Relaxed structures from a DFT study of these cases:
- tetrakis(ethylmethylamido)hafnium adsorbed on a full inhibitor layer of butanethiol (bound by BuSH + OH* → C4H9S* + H2O; 3.3 per nm²) on amorphous HfO2 with 6.7 OH per nm²
- the reaction Hf(NEtMe)4 → HfC12H32N4(H)* (in which the surface's O-H bond parts, with what it took from the surface in brackets; Hf(NEtMe)4 = tetrakis(ethylmethylamido)hafnium) at a full inhibitor layer of butanethiol (bound by BuSH + OH* → C4H9S* + H2O; 3.3 per nm²) on amorphous HfO2 with 6.7 OH per nm²
- the reaction [C4H9S]* + Hf(NEtMe)4 → NEtMe* + [C4H9S]Hf(NEtMe)3 (Hf(NEtMe)4 = tetrakis(ethylmethylamido)hafnium) at a full inhibitor layer of butanethiol (bound by BuSH + OH* → C4H9S* + H2O; 3.3 per nm²) on amorphous HfO2 with 6.7 OH per nm²
- the reaction O-H* + Hf(NEtMe)4 → O-Hf(NEtMe)3* + HNEtMe (Hf(NEtMe)4 = tetrakis(ethylmethylamido)hafnium) at a full inhibitor layer of butanethiol (bound by BuSH + OH* → C4H9S* + H2O; 3.3 per nm²) on amorphous HfO2 with 6.7 OH per nm²
- tetrakis(ethylmethylamido)hafnium adsorbed on a full inhibitor layer of butanethiol (bound by BuSH + OH* → C4H9S* + H2O; 3.3 per nm²), less one molecule per cell, on amorphous HfO2 with 6.7 OH per nm²
- the reaction Hf(NEtMe)4 → HfC12H32N4(H)* (in which the surface's O-H bond parts, with what it took from the surface in brackets; Hf(NEtMe)4 = tetrakis(ethylmethylamido)hafnium) at a full inhibitor layer of butanethiol (bound by BuSH + OH* → C4H9S* + H2O; 3.3 per nm²), less one molecule per cell, on amorphous HfO2 with 6.7 OH per nm²
- the reaction O-H* + Hf(NEtMe)4 → O-Hf(NEtMe)3* + HNEtMe (Hf(NEtMe)4 = tetrakis(ethylmethylamido)hafnium) at a full inhibitor layer of butanethiol (bound by BuSH + OH* → C4H9S* + H2O; 3.3 per nm²), less one molecule per cell, on amorphous HfO2 with 6.7 OH per nm²
- the reaction [C4H9S]* + Hf(NEtMe)4 → NEtMe* + [C4H9S]Hf(NEtMe)3 (Hf(NEtMe)4 = tetrakis(ethylmethylamido)hafnium) at a full inhibitor layer of butanethiol (bound by BuSH + OH* → C4H9S* + H2O; 3.3 per nm²), less one molecule per cell, on amorphous HfO2 with 6.7 OH per nm²

They can include metastable forms and reference structures, such as a clean host or a free molecule. Learned potentials proposed many of the starting structures, and made any amorphous part.

A slab (C24H70Hf29N4O60S3), relaxed in r2SCAN+rVV10 with the first 49 atoms held:
190
Lattice="11.0452 0 0 -0.3012 10.8186 0 0 0 35" pbc="T T F"
H 3.936 6.808 6
O 4.147 7.473 6.655
H 0.503 1.544 7.021
H 2.618 3.776 7.005
O 1.034 0.885 7.479
O 1.971 3.436 7.627
H 6.892 8.544 7.691
O 1.544 9.102 7.869
O 9.528 8.735 8.066
Hf 3.057 7.979 8.209
H 4.377 10.627 8.22
O 2.018 6.307 8.3
O 4.565 9.685 8.311
O 6.901 8.257 8.61
Hf -0.088 9.996 8.559
O 10.165 4.413 8.75
Hf 2.333 1.742 8.914
O 4.261 1.958 8.916
Hf 1.026 4.792 8.981
H 6.879 6.044 8.958
O 9.872 0.572 9.287
O 6.962 5.309 9.578
O 7.571 2.533 9.751
Hf 8.725 8.243 9.782
O 1.72 0.124 9.932
Hf 5.617 9.168 10.042
O 1.548 3.061 10.13
Hf 8.717 4.309 10.109
O 3.958 7.954 10.117
Hf 5.618 2.347 10.356
O 9.403 6.454 10.389
O 10.53 9.066 10.431
O 5.564 0.263 10.567
Hf 8.797 1.012 10.78
O 7.66 9.826 10.836
O 0.983 5.385 10.872
O 5.046 4.194 10.951
O 6.887 7.56 10.973
O 9.74 2.813 11.216
Hf 6.206 5.764 11.69
O 1.466 8.172 11.661
Hf 0.733 10.249 11.7
Hf -0.152 6.857 11.828
Hf 0.517 3.438 11.92
O 7.726 4.499 11.956
O 4.279 2.079 12.061
O 6.846 1.814 12.203
Hf 3.387 7.977 12.179
O 5.192 9.052 12.168
O 9.968 0.186 12.259
O 1.01 1.498 12.359
O 4.18 6.151 12.363
O 10.279 5.035 12.593
O 2.804 10.181 12.592
Hf 5.125 0.317 12.7
Hf 7.375 8.711 12.735
Hf 4.027 3.962 12.796
O 9.393 8.111 12.803
O 2.048 4.15 13.167
O 6.81 6.87 13.396
O 6.667 10.449 13.534
Hf 7.381 3.183 13.598
O 5.775 4.386 13.613
O 0.428 9.891 13.709
O 0.402 6.847 13.909
Hf 10.771 1.069 13.987
O -0.029 3.149 14.232
O 8.839 1.794 14.299
O 3.043 8.055 14.279
O 3.796 2.803 14.56
Hf 10.278 5.142 14.572
O 4.409 0.178 14.655
Hf 10.139 8.603 14.746
Hf 2.24 10.097 14.729
O 8.284 4.756 14.771
O 7.879 8.694 14.923
O 6.469 1.919 15.045
O 1.543 1.158 15.059
Hf 1.912 3.341 15.121
H 4.859 7.279 15.14
Hf 7.872 0.242 15.151
Hf 7.495 6.638 15.261
Hf 1.9 6.81 15.433
O 9.571 10.527 15.352
O 3.264 5.186 15.494
O 9.516 6.83 15.604
O 5.454 6.901 15.814
O 0.912 8.592 15.833
O 0.79 5.027 15.854
Hf 4.683 1.822 16.035
H 8.104 3.823 16.862
O 2.699 2.717 16.959
O 5.189 3.54 17.007
Hf 4.567 5.367 16.994
S 3.025 10.444 17.245
H 1.029 0.327 17.309
H 2.137 2.03 17.333
O 2.95 7.026 17.251
S 6.748 0.355 17.434
H 3.068 7.956 17.51
H 5.378 9.019 17.518
H 10.415 2.714 17.628
S 7.137 5.844 17.729
C 8.054 4.262 17.858
H 10.034 5.126 17.862
C 1.428 10.798 18.075
H 0.881 8.727 18.201
H 6.999 8.953 18.218
C 6.075 9.535 18.179
H 9.862 10.101 18.21
H 7.454 3.58 18.462
C 9.43 4.442 18.468
C 10.146 3.102 18.621
H 1.908 0.796 18.783
C 0.815 9.623 18.822
H 4.261 1.527 18.963
H 9.455 2.365 19.047
H 1.085 3.871 19.036
H 5.578 3.415 19.125
O 4.054 5.376 19.09
H 3.432 6.121 19.075
C 10.393 9.897 19.148
H 3.257 2.93 19.303
H 9.76 7.825 19.277
H 3.752 8.499 19.328
C 0.339 3.218 19.496
H 9.333 4.917 19.454
H 1.727 6.146 19.506
H 4.873 10.651 19.547
C 5.473 9.741 19.563
H 0.801 2.245 19.672
C 4.036 2.288 19.714
H 1.38 9.433 19.742
H 10.311 10.812 19.748
H 6.63 1.527 19.901
C 9.725 8.739 19.878
N 5.232 3.093 20.036
H 5.102 7.675 20.093
C 4.565 8.624 20.051
H 8.674 8.953 20.09
H 6.275 9.915 20.291
H 0.084 3.642 20.471
H 7.919 3.623 20.535
H 6.926 5.859 20.457
H 3.688 1.793 20.62
C 1.479 6.337 20.551
C 6.265 2.224 20.659
H 0.454 5.964 20.677
H 1.438 7.428 20.691
H 10.222 8.533 20.83
H 6.807 7.465 21.131
Hf 4.28 4.852 21.227
C 7.411 2.997 21.268
H 3.312 9.843 21.323
H 5.756 1.643 21.433
C 6.886 6.402 21.41
C 3.97 8.972 21.407
N 2.412 5.724 21.477
H 9.028 6.45 21.467
H 8.148 2.302 21.675
H 3.395 8.142 21.817
H 2.143 2.849 21.968
H 7.062 3.637 22.076
N 5.692 5.988 22.139
H 4.753 9.225 22.126
C 8.207 6.228 22.151
H 8.345 5.216 22.532
C 2.79 2.673 22.83
N 3.98 3.5 22.755
H 10.846 6.064 22.757
H 3.04 1.598 22.855
H 0.464 4.434 22.915
C 1.985 5.988 22.852
H 8.287 6.919 22.992
H 2.009 7.074 23.052
C 0.591 5.474 23.219
C 5.584 6.616 23.441
H 5.772 7.696 23.382
H 2.707 5.525 23.528
H 2.188 2.881 23.724
H 5.803 3.804 23.702
H 5.218 2.144 23.794
C 4.903 3.202 23.841
H 4.585 6.48 23.856
H 6.301 6.199 24.161
H 0.453 5.532 24.301
C 4.354 3.479 25.241
H 4.016 4.514 25.325
H 3.518 2.826 25.493
H 5.135 3.316 25.987

A slab (C24H70Hf29N4O60S3), relaxed in r2SCAN+rVV10 with the first 49 atoms held:
190
Lattice="11.0452 0 0 -0.3012 10.8186 0 0 0 35" pbc="T T F"
H 3.936 6.808 6
O 4.147 7.473 6.655
H 0.503 1.544 7.021
H 2.618 3.776 7.005
O 1.034 0.885 7.479
O 1.971 3.436 7.627
H 6.892 8.544 7.691
O 1.544 9.102 7.869
O 9.528 8.735 8.066
Hf 3.057 7.979 8.209
H 4.377 10.627 8.22
O 2.018 6.307 8.3
O 4.565 9.685 8.311
O 6.901 8.257 8.61
Hf -0.088 9.996 8.559
O 10.165 4.413 8.75
Hf 2.333 1.742 8.914
O 4.261 1.958 8.916
Hf 1.026 4.792 8.981
H 6.879 6.044 8.958
O 9.872 0.572 9.287
O 6.962 5.309 9.578
O 7.571 2.533 9.751
Hf 8.725 8.243 9.782
O 1.72 0.124 9.932
Hf 5.617 9.168 10.042
O 1.548 3.061 10.13
Hf 8.717 4.309 10.109
O 3.958 7.954 10.117
Hf 5.618 2.347 10.356
O 9.403 6.454 10.389
O 10.53 9.066 10.431
O 5.564 0.263 10.567
Hf 8.797 1.012 10.78
O 7.66 9.826 10.836
O 0.983 5.385 10.872
O 5.046 4.194 10.951
O 6.887 7.56 10.973
O 9.74 2.813 11.216
Hf 6.206 5.764 11.69
O 1.466 8.172 11.661
Hf 0.733 10.249 11.7
Hf -0.152 6.857 11.828
Hf 0.517 3.438 11.92
O 7.726 4.499 11.956
O 4.279 2.079 12.061
O 6.846 1.814 12.203
Hf 3.387 7.977 12.179
O 5.192 9.052 12.168
O 9.972 0.191 12.259
O 1.01 1.5 12.358
O 4.181 6.152 12.36
O 10.274 5.034 12.608
O 2.802 10.183 12.587
Hf 5.141 0.319 12.677
Hf 7.379 8.712 12.737
Hf 4.02 3.962 12.8
O 9.396 8.12 12.798
O 2.037 4.139 13.187
O 6.823 6.867 13.402
O 6.669 10.45 13.533
Hf 7.385 3.184 13.593
O 5.774 4.384 13.61
O 0.427 9.897 13.711
O 0.392 6.849 13.91
Hf 10.783 1.075 13.994
O -0.025 3.147 14.248
O 8.842 1.793 14.278
O 3.032 8.065 14.264
O 3.779 2.774 14.527
O 4.422 0.171 14.626
Hf 10.268 5.13 14.59
Hf 10.134 8.608 14.746
Hf 2.236 10.087 14.723
O 8.265 4.739 14.839
O 7.889 8.708 14.922
O 6.466 1.921 15.039
O 1.579 1.165 15.064
Hf 7.883 0.251 15.151
Hf 1.928 3.329 15.151
H 4.871 7.492 15.179
Hf 7.482 6.664 15.281
O 3.271 5.203 15.441
Hf 1.885 6.826 15.423
O 9.579 10.536 15.352
O 9.505 6.834 15.599
O 5.457 7.059 15.826
O 0.908 8.598 15.832
O 0.802 5.034 15.857
Hf 4.622 1.721 15.986
H 6.313 3.606 16.524
H 10.169 2.935 16.695
O 5.377 3.605 16.755
O 2.876 2.692 16.959
Hf 4.489 5.511 16.964
O 3.026 7.129 17.169
S 3.126 10.396 17.194
H 7.971 3.871 17.317
H 0.749 10.631 17.327
S 6.731 0.506 17.398
H 3.189 8.069 17.377
H 9.862 5.447 17.641
C 10.149 2.539 17.717
H 3.047 3.313 17.699
H 10.949 1.801 17.796
H 9.2 2.009 17.834
S 7.015 6.028 17.789
H 9.824 9.727 17.88
H 7.132 9.134 18.088
C 1.549 10.687 18.065
C 8.002 4.537 18.181
H 5.39 9.363 18.29
H 1.886 0.889 18.444
C 6.367 9.827 18.443
C 9.449 4.887 18.486
H 10.245 8.111 18.459
O 3.663 4.783 18.593
C 10.316 3.653 18.745
H 0.316 3.976 18.758
H 1.522 8.666 18.78
C 9.941 9.113 18.778
H 7.514 4.026 19.013
C 1.339 9.671 19.173
H 9.488 5.564 19.346
H 8.964 9.029 19.251
H 3.26 5.109 19.427
H 1.251 6.254 19.389
H 10.099 3.256 19.744
C -0.08 9.711 19.737
H 3.346 7.46 19.915
C 6.58 10.178 19.905
H 2.079 9.841 19.961
H 7.517 10.737 20.018
H 10.691 10.744 19.983
H 1.132 2.163 20.107
H 2.777 2.783 20.118
H 6.08 0.033 20.23
C 1.214 6.091 20.478
H 7.398 8.263 20.457
H 6.071 2.814 20.569
H 5.671 8.383 20.641
C 2.054 2.191 20.7
H 0.578 5.224 20.667
H 6.495 5.67 20.665
H -0.105 9.157 20.683
H 2.448 1.165 20.759
C 6.602 8.937 20.789
H 0.715 6.965 20.919
C 3.406 7.034 20.929
N 2.542 5.859 21.027
H 4.445 6.705 21.052
H 7.661 4.471 21.241
H 10.399 1.599 21.438
H 4.802 1.895 21.374
C 5.582 2.642 21.539
C 7 5.282 21.553
H 3.731 8.999 21.806
H 2.06 8.447 21.897
N 1.857 2.766 22.018
H 7.627 6.074 21.969
C 3.1 8.119 21.961
N 5.009 3.845 22.104
H 6.331 2.195 22.213
C 6.784 9.275 22.261
C 10.537 2.05 22.422
H 10.174 3.08 22.375
Hf 3.058 4.349 22.364
H 7.735 9.789 22.429
C 5.996 4.795 22.594
H 5.987 9.935 22.616
H 1.283 0.959 22.91
C 0.953 2.011 22.865
H 6.774 8.378 22.885
H 5.464 5.665 23.012
H 3.275 7.744 22.974
H 9.911 1.497 23.127
H 0.914 6.557 23.146
H 6.553 4.355 23.441
H 0.222 4.954 23.441
H 1.033 2.409 23.881
C 0.571 5.873 23.924
N 2.801 4.882 24.32
H 10.761 6.331 24.423
H 4.637 4.016 24.883
C 1.679 5.579 24.919
C 3.808 4.574 25.321
H 2.017 6.523 25.379
H 1.275 4.972 25.746
H 4.219 5.484 25.784
H 3.387 3.961 26.132

A slab (C12H38Hf28O60S3), relaxed in r2SCAN+rVV10 with the first 49 atoms held:
141
Lattice="11.0452 0 0 -0.3012 10.8186 0 0 0 30" pbc="T T F"
H 3.936 6.808 6
O 4.147 7.473 6.655
H 0.503 1.544 7.021
H 2.618 3.776 7.005
O 1.034 0.885 7.479
O 1.971 3.436 7.627
H 6.892 8.544 7.691
O 1.544 9.102 7.87
O 9.528 8.735 8.066
Hf 3.057 7.979 8.209
H 4.377 10.627 8.22
O 2.018 6.307 8.3
O 4.565 9.685 8.312
O 6.901 8.257 8.61
Hf -0.088 9.996 8.559
O 10.165 4.413 8.75
Hf 2.333 1.742 8.914
O 4.261 1.958 8.916
Hf 1.026 4.792 8.981
H 6.879 6.044 8.958
O 9.872 0.572 9.287
O 6.962 5.309 9.578
O 7.571 2.533 9.751
Hf 8.725 8.243 9.782
O 1.72 0.124 9.932
Hf 5.617 9.168 10.042
O 1.548 3.061 10.13
Hf 8.717 4.309 10.109
O 3.958 7.954 10.117
Hf 5.618 2.347 10.356
O 9.403 6.454 10.389
O 10.53 9.066 10.431
O 5.564 0.263 10.567
Hf 8.797 1.012 10.78
O 7.66 9.826 10.836
O 0.983 5.385 10.872
O 5.046 4.194 10.951
O 6.887 7.56 10.973
O 9.74 2.813 11.216
Hf 6.206 5.764 11.69
O 1.466 8.172 11.661
Hf 0.733 10.249 11.7
Hf -0.152 6.857 11.828
Hf 0.517 3.438 11.92
O 7.726 4.499 11.956
O 4.279 2.079 12.061
O 6.846 1.814 12.203
Hf 3.387 7.977 12.179
O 5.192 9.052 12.168
O 9.966 0.19 12.262
O 1.005 1.498 12.357
O 4.181 6.152 12.36
O 10.276 5.033 12.609
O 2.801 10.185 12.587
Hf 5.138 0.318 12.678
Hf 7.38 8.714 12.737
Hf 4.024 3.962 12.804
O 9.397 8.119 12.799
O 2.04 4.127 13.183
O 6.828 6.867 13.398
O 6.666 10.449 13.539
Hf 7.385 3.184 13.596
O 5.777 4.388 13.615
O 0.422 9.894 13.71
O 0.397 6.846 13.907
Hf 10.776 1.073 13.993
O 8.84 1.795 14.285
O -0.025 3.143 14.25
O 3.035 8.068 14.263
O 3.79 2.767 14.532
O 4.425 0.157 14.635
Hf 10.277 5.126 14.59
Hf 10.132 8.611 14.747
Hf 2.228 10.086 14.727
O 8.275 4.737 14.835
O 7.892 8.704 14.919
O 6.466 1.926 15.044
O 1.574 1.161 15.059
Hf 1.933 3.314 15.144
H 4.878 7.493 15.149
Hf 7.877 0.253 15.157
Hf 7.494 6.66 15.275
O 3.292 5.209 15.399
Hf 1.887 6.827 15.412
O 9.575 10.537 15.353
O 9.514 6.831 15.597
O 5.459 7.064 15.803
O 0.908 8.596 15.831
O 0.821 5.029 15.851
Hf 4.629 1.705 15.993
H 6.32 3.581 16.655
H 10.283 3.014 16.804
O 5.368 3.587 16.81
O 2.875 2.679 16.947
Hf 4.505 5.503 16.913
O 3.026 7.107 17.167
S 3.112 10.387 17.185
H 1.082 0.028 17.439
S 6.736 0.461 17.421
H 7.992 3.858 17.407
H 3.18 8.043 17.398
H 5.536 9.064 17.629
H 3.027 3.299 17.69
H 9.874 5.459 17.68
C 10.232 2.605 17.819
S 7.014 6.031 17.775
H 0.007 1.895 17.927
H 9.298 2.044 17.894
C 8.01 4.565 18.24
H 9.765 10.314 18.209
C 1.595 10.709 18.151
H 7.17 9.166 18.29
C 6.2 9.663 18.253
O 3.579 4.812 18.541
C 9.453 4.935 18.544
H 1.23 8.636 18.565
H 9.743 8.604 18.649
H 2.05 0.834 18.677
C 10.322 3.715 18.862
H 0.314 4.054 18.942
H 2.915 5.335 18.996
H 7.518 4.093 19.093
C 1.303 9.577 19.121
C 9.796 9.621 19.053
H 9.479 5.644 19.376
H 4.49 8.01 19.603
C 5.617 9.835 19.644
H 8.897 9.792 19.649
H 4.735 10.481 19.584
H 10.05 3.31 19.843
H 2.146 9.477 19.813
C 0.007 9.802 19.899
H 6.09 7.832 20.287
C 5.222 8.497 20.26
H 6.34 10.35 20.287
H 0.017 10.807 20.338
H -0.022 9.102 20.74
H 3.755 9.301 21.642
C 4.634 8.651 21.656
H 4.33 7.688 22.071
H 5.36 9.097 22.339

A slab (C12H38Hf28O60S3), relaxed in r2SCAN+rVV10 with the first 49 atoms held:
141
Lattice="11.0452 0 0 -0.3012 10.8186 0 0 0 30" pbc="T T F"
H 3.936 6.808 6
O 4.147 7.473 6.655
H 0.503 1.544 7.021
H 2.618 3.776 7.005
O 1.034 0.885 7.479
O 1.971 3.436 7.627
H 6.892 8.544 7.691
O 1.544 9.102 7.87
O 9.528 8.735 8.066
Hf 3.057 7.979 8.209
H 4.377 10.627 8.22
O 2.018 6.307 8.3
O 4.565 9.685 8.312
O 6.901 8.257 8.61
Hf -0.088 9.996 8.559
O 10.165 4.413 8.75
Hf 2.333 1.742 8.914
O 4.261 1.958 8.916
Hf 1.026 4.792 8.981
H 6.879 6.044 8.958
O 9.872 0.572 9.287
O 6.962 5.309 9.578
O 7.571 2.533 9.751
Hf 8.725 8.243 9.782
O 1.72 0.124 9.932
Hf 5.617 9.168 10.042
O 1.548 3.061 10.13
Hf 8.717 4.309 10.109
O 3.958 7.954 10.117
Hf 5.618 2.347 10.356
O 9.403 6.454 10.389
O 10.53 9.066 10.431
O 5.564 0.263 10.567
Hf 8.797 1.012 10.78
O 7.66 9.826 10.836
O 0.983 5.385 10.872
O 5.046 4.194 10.951
O 6.887 7.56 10.973
O 9.74 2.813 11.216
Hf 6.206 5.764 11.69
O 1.466 8.172 11.661
Hf 0.733 10.249 11.7
Hf -0.152 6.857 11.828
Hf 0.517 3.438 11.92
O 7.726 4.499 11.956
O 4.279 2.079 12.061
O 6.846 1.814 12.203
Hf 3.387 7.977 12.179
O 5.192 9.052 12.168
O 9.967 0.191 12.261
O 1.005 1.5 12.359
O 4.179 6.152 12.359
O 10.278 5.031 12.611
O 2.802 10.187 12.588
Hf 5.134 0.317 12.682
Hf 7.377 8.714 12.736
Hf 4.025 3.962 12.805
O 9.396 8.119 12.795
O 2.04 4.126 13.182
O 6.826 6.867 13.397
O 6.664 10.449 13.537
Hf 7.383 3.184 13.597
O 5.778 4.391 13.615
O 0.424 9.898 13.709
O 0.394 6.847 13.905
Hf 10.779 1.073 13.995
O 8.841 1.795 14.284
O -0.025 3.143 14.263
O 3.041 8.068 14.261
O 3.795 2.764 14.532
O 4.426 0.15 14.642
Hf 10.277 5.125 14.594
Hf 10.131 8.608 14.738
Hf 2.227 10.085 14.736
O 8.274 4.738 14.834
O 7.893 8.703 14.914
O 6.464 1.921 15.035
O 1.577 1.161 15.059
Hf 1.938 3.315 15.142
H 4.874 7.498 15.141
Hf 7.88 0.254 15.154
Hf 7.492 6.66 15.273
O 3.298 5.21 15.387
Hf 1.892 6.824 15.406
O 9.576 10.533 15.352
O 9.514 6.832 15.605
O 0.826 5.033 15.849
O 5.454 7.068 15.795
O 0.913 8.597 15.814
Hf 4.635 1.702 15.996
H 6.333 3.577 16.712
O 5.376 3.584 16.819
O 2.882 2.687 16.94
Hf 4.506 5.502 16.908
H 10.702 3.21 17.193
O 3.018 7.104 17.162
S 3.099 10.403 17.219
H 1.188 0.443 17.403
S 6.756 0.479 17.424
H 8.094 3.939 17.385
H 3.152 8.034 17.425
H 5.613 9.059 17.633
H 3.025 3.295 17.695
S 6.995 6.048 17.766
H 9.45 2.194 17.926
H 9.885 5.541 17.974
C 1.872 0.013 18.136
C 10.373 2.742 18.127
H 0.865 8.811 18.125
C 7.985 4.59 18.258
H 7.247 9.203 18.292
C 6.263 9.674 18.258
H 0.084 2.013 18.415
O 3.585 4.819 18.542
H 9.997 10.397 18.489
H 2.138 0.801 18.844
C 9.357 4.998 18.767
C 0.931 9.641 18.832
H 7.415 4.05 19.019
H 2.92 5.347 18.989
H 9.709 8.005 19.076
C 10.194 3.799 19.211
C 10.568 9.975 19.325
H 0.131 4.167 19.525
H 9.237 5.698 19.6
H 4.598 7.973 19.579
H 4.786 10.46 19.597
H 1.557 9.309 19.67
C 5.678 9.827 19.651
C 9.839 8.751 19.864
H 9.739 3.342 20.096
H 10.614 10.758 20.091
H 8.848 9.006 20.247
H 6.187 7.832 20.299
C 5.303 8.477 20.254
H 6.396 10.343 20.299
H 10.399 8.28 20.677
C 4.679 8.612 21.636
H 3.779 9.232 21.598
H 4.399 7.639 22.045
H 5.373 9.082 22.336

A slab (C12H38Hf28O60S3), relaxed in r2SCAN+rVV10 with the first 49 atoms held:
141
Lattice="11.0452 0 0 -0.3012 10.8186 0 0 0 30" pbc="T T F"
H 3.936 6.808 6
O 4.147 7.473 6.655
H 0.503 1.544 7.021
H 2.618 3.776 7.005
O 1.034 0.885 7.479
O 1.971 3.436 7.627
H 6.892 8.544 7.691
O 1.544 9.102 7.87
O 9.528 8.735 8.066
Hf 3.057 7.979 8.209
H 4.377 10.627 8.22
O 2.018 6.307 8.3
O 4.565 9.685 8.312
O 6.901 8.257 8.61
Hf -0.088 9.996 8.559
O 10.165 4.413 8.75
Hf 2.333 1.742 8.914
O 4.261 1.958 8.916
Hf 1.026 4.792 8.981
H 6.879 6.044 8.958
O 9.872 0.572 9.287
O 6.962 5.309 9.578
O 7.571 2.533 9.751
Hf 8.725 8.243 9.782
O 1.72 0.124 9.932
Hf 5.617 9.168 10.042
O 1.548 3.061 10.13
Hf 8.717 4.309 10.109
O 3.958 7.954 10.117
Hf 5.618 2.347 10.356
O 9.403 6.454 10.389
O 10.53 9.066 10.431
O 5.564 0.263 10.567
Hf 8.797 1.012 10.78
O 7.66 9.826 10.836
O 0.983 5.385 10.872
O 5.046 4.194 10.951
O 6.887 7.56 10.973
O 9.74 2.813 11.216
Hf 6.206 5.764 11.69
O 1.466 8.172 11.661
Hf 0.733 10.249 11.7
Hf -0.152 6.857 11.828
Hf 0.517 3.438 11.92
O 7.726 4.499 11.956
O 4.279 2.079 12.061
O 6.846 1.814 12.203
Hf 3.387 7.977 12.179
O 5.192 9.052 12.168
O 9.966 0.19 12.263
O 1.004 1.5 12.361
O 4.179 6.151 12.36
O 10.279 5.03 12.61
O 2.801 10.187 12.59
Hf 5.13 0.317 12.682
Hf 7.377 8.716 12.735
Hf 4.023 3.962 12.804
O 9.397 8.118 12.797
O 2.038 4.13 13.185
O 6.824 6.869 13.397
O 6.661 10.449 13.538
Hf 7.383 3.183 13.594
O 5.776 4.389 13.614
O 0.424 9.899 13.71
O 0.397 6.843 13.906
Hf 10.777 1.073 13.995
O 8.84 1.796 14.286
O -0.027 3.142 14.267
O 3.04 8.068 14.265
O 3.788 2.761 14.528
O 4.423 0.145 14.647
Hf 10.278 5.125 14.593
Hf 10.131 8.61 14.739
Hf 2.223 10.084 14.741
O 8.276 4.741 14.824
O 7.893 8.706 14.915
O 6.462 1.918 15.032
O 1.573 1.164 15.064
Hf 1.935 3.318 15.144
Hf 7.877 0.254 15.155
H 4.881 7.513 15.167
Hf 7.496 6.661 15.27
O 3.295 5.211 15.401
Hf 1.892 6.821 15.408
O 9.575 10.534 15.352
O 9.515 6.833 15.601
O 5.466 7.078 15.813
O 0.913 8.596 15.815
O 0.819 5.026 15.859
Hf 4.631 1.704 15.994
H 6.327 3.574 16.66
O 5.372 3.587 16.788
O 2.885 2.702 16.944
Hf 4.52 5.508 16.914
H 8.073 3.877 17.198
O 3.016 7.101 17.167
S 3.078 10.432 17.23
S 6.76 0.48 17.426
H 3.133 8.026 17.45
H 1.2 0.566 17.457
H 5.598 9.065 17.61
H 3.04 3.297 17.704
H 10.277 2.99 17.813
S 7.034 5.985 17.753
H 9.889 5.455 17.917
C 7.991 4.466 18.118
H 0.807 8.897 18.09
C 1.871 0.077 18.165
C 6.254 9.668 18.24
H 7.235 9.187 18.267
H 9.969 10.496 18.495
H 1.075 4.486 18.568
O 3.684 4.834 18.586
C 9.388 4.778 18.619
C 10.218 3.509 18.78
H 7.421 3.887 18.847
C 0.892 9.703 18.822
H 2.175 0.822 18.903
H 3.049 5.336 19.1
H 9.666 8.088 19.08
C 0.575 3.822 19.277
C 10.538 10.058 19.324
H 1.182 2.922 19.381
H 9.712 2.816 19.461
H 4.617 7.941 19.542
H 9.327 5.311 19.574
H 1.506 9.329 19.649
C 5.673 9.806 19.635
H 4.776 10.432 19.586
C 9.797 8.84 19.863
H 10.903 0.014 20.097
H 0.541 4.323 20.249
C 5.311 8.447 20.225
H 8.806 9.104 20.24
H 6.202 7.813 20.27
H 6.387 10.324 20.284
H 10.349 8.372 20.682
C 4.674 8.562 21.603
H 3.765 9.167 21.563
H 4.408 7.582 22.003
H 5.355 9.038 22.312
